Relaxed structures from a DFT study of rutile TiO2 with 2 Al for Ti and 1 O vacancy in 16 formula units; lowest arrangement found, (101) film strained 50% of the way to the lattice of MoO2

They can include metastable forms, forms that only their symmetry keeps from distorting, and reference structures, such as a clean host or a free molecule. Many lattices were held, and may come from another functional. Learned potentials proposed many of the starting structures, and made any amorphous part.

A crystal, started in the rutile structure (2 Al, 31 O and 14 Ti atoms), relaxed in PBEsol while clamped as a (101) film:
47
Lattice="4.4128 4.7743 5.893 4.8743 4.7538 -5.7692 -4.3208 4.6512 -5.8934" pbc="T T T"
O 1.376 8.539 -10.156
O -0.939 7.989 -8.619
Ti 2.624 7.036 -7.169
O 1.294 8.582 -7.207
O 1.658 6.185 -5.818
O -1.185 7.844 -5.847
O 3.519 7.979 -5.785
O 3.486 12.637 -5.778
Ti 0.165 4.704 -5.744
Ti 4.871 9.392 -5.681
O 1.126 3.788 -4.366
O -0.726 5.606 -4.408
O 1.185 8.588 -4.399
O 3.891 10.374 -4.36
O 3.908 5.65 -4.307
Ti 2.518 7.042 -4.252
O 5.755 8.558 -4.3
O -1.15 7.998 -3.072
O -1.254 3.241 -2.929
O 1.556 6.186 -2.898
O 6.202 6.293 -2.852
O 3.388 8.009 -2.869
Ti 0.096 4.661 -2.822
Ti 4.915 4.959 -2.776
Ti 4.733 9.431 -2.768
O 6.182 10.957 -2.844
Ti 7.254 7.383 -1.568
O -0.846 5.627 -1.498
Al 2.312 2.342 -1.39
O 0.989 3.797 -1.436
O 5.655 8.544 -1.392
O 1.031 8.552 -1.45
O 3.803 10.365 -1.425
O 3.86 5.707 -1.347
Ti 2.356 7.098 -1.333
Ti 0.11 0.137 0.009
O 1.374 1.469 0.013
O 1.431 6.197 0.01
Ti 4.359 4.481 0.063
O 3.255 8.031 0.054
O 3.71 5.681 1.445
Al 2.211 2.357 1.45
Ti 2.234 7.106 1.573
Ti 7.1 7.379 1.755
Ti 4.677 4.954 2.925
O 5.959 6.302 2.998
O 3.556 5.659 4.393

A crystal, started in the rutile structure (2 Al, 31 O and 14 Ti atoms), relaxed in r2SCAN+rVV10 while clamped as a (101) film:
47
Lattice="4.3924 4.7682 5.9059 4.873 4.7478 -5.783 -4.303 4.6482 -5.9059" pbc="T T T"
O 1.391 8.53 -10.175
O -0.926 7.977 -8.63
Ti 2.631 7.029 -7.212
O 1.308 8.578 -7.219
O -1.175 7.835 -5.855
Ti 0.167 4.706 -5.775
O 1.659 6.183 -5.829
O 3.525 7.962 -5.791
O 3.495 12.633 -5.786
Ti 4.872 9.373 -5.713
O 1.127 3.783 -4.365
O -0.72 5.601 -4.411
O 1.193 8.585 -4.407
O 3.88 10.358 -4.363
O 3.902 5.641 -4.314
Ti 2.517 7.031 -4.288
O 5.751 8.551 -4.303
O -1.145 7.986 -3.078
O -1.248 3.234 -2.926
O 1.555 6.18 -2.902
O 6.193 6.288 -2.869
O 3.382 7.997 -2.868
Ti 0.1 4.652 -2.847
Ti 4.913 4.952 -2.784
Ti 4.724 9.418 -2.793
O 6.168 10.947 -2.849
Ti 7.242 7.374 -1.567
O -0.846 5.619 -1.493
Al 2.309 2.341 -1.386
O 0.992 3.794 -1.431
Ti 2.356 7.09 -1.362
O 1.029 8.542 -1.449
O 5.641 8.536 -1.387
O 3.79 10.356 -1.421
O 3.857 5.706 -1.346
Ti 0.108 0.135 0.01
O 1.371 1.472 0.017
O 1.427 6.191 0.013
Ti 4.349 4.476 0.063
O 3.242 8.025 0.062
Al 2.205 2.355 1.453
O 3.7 5.678 1.45
Ti 2.225 7.094 1.55
Ti 7.082 7.37 1.76
Ti 4.665 4.947 2.935
O 5.936 6.296 3.023
O 3.534 5.649 4.406

A crystal, started in the rutile structure (2 Al, 31 O and 14 Ti atoms), relaxed in LDA while clamped as a (101) film:
47
Lattice="4.3539 4.7306 5.843 4.8398 4.7142 -5.7279 -4.2677 4.6198 -5.843" pbc="T T T"
O 1.386 8.471 -10.068
O -0.906 7.934 -8.536
Ti 2.617 6.989 -7.144
O 1.301 8.512 -7.146
O 1.645 6.132 -5.775
O -1.163 7.782 -5.791
Ti 0.189 4.68 -5.724
O 3.495 7.909 -5.731
Ti 4.85 9.326 -5.666
O 3.475 12.548 -5.726
O -0.715 5.56 -4.365
O 1.186 8.519 -4.361
O 1.126 3.76 -4.32
O 3.872 5.6 -4.274
Ti 2.505 6.996 -4.25
O 5.706 8.49 -4.258
O 3.853 10.29 -4.321
O -1.129 7.941 -3.045
O -1.236 3.212 -2.893
O 1.538 6.13 -2.877
Ti 0.112 4.64 -2.826
Ti 4.867 4.907 -2.761
O 6.144 6.242 -2.827
O 3.358 7.938 -2.838
Ti 4.704 9.367 -2.776
O 6.116 10.861 -2.828
Ti 7.185 7.321 -1.555
O -0.84 5.586 -1.477
Al 2.288 2.319 -1.373
O 0.981 3.767 -1.413
Ti 2.345 7.04 -1.355
O 1.022 8.48 -1.437
O 5.6 8.476 -1.37
O 3.757 10.28 -1.413
O 3.819 5.661 -1.337
Ti 0.095 0.12 0.012
O 1.351 1.452 0.016
O 1.405 6.141 0.008
Ti 4.318 4.444 0.06
O 3.218 7.96 0.063
Al 2.183 2.333 1.442
O 3.661 5.632 1.429
Ti 2.219 7.047 1.529
Ti 7.024 7.312 1.742
Ti 4.615 4.9 2.907
O 5.886 6.248 2.971
O 3.5 5.605 4.354
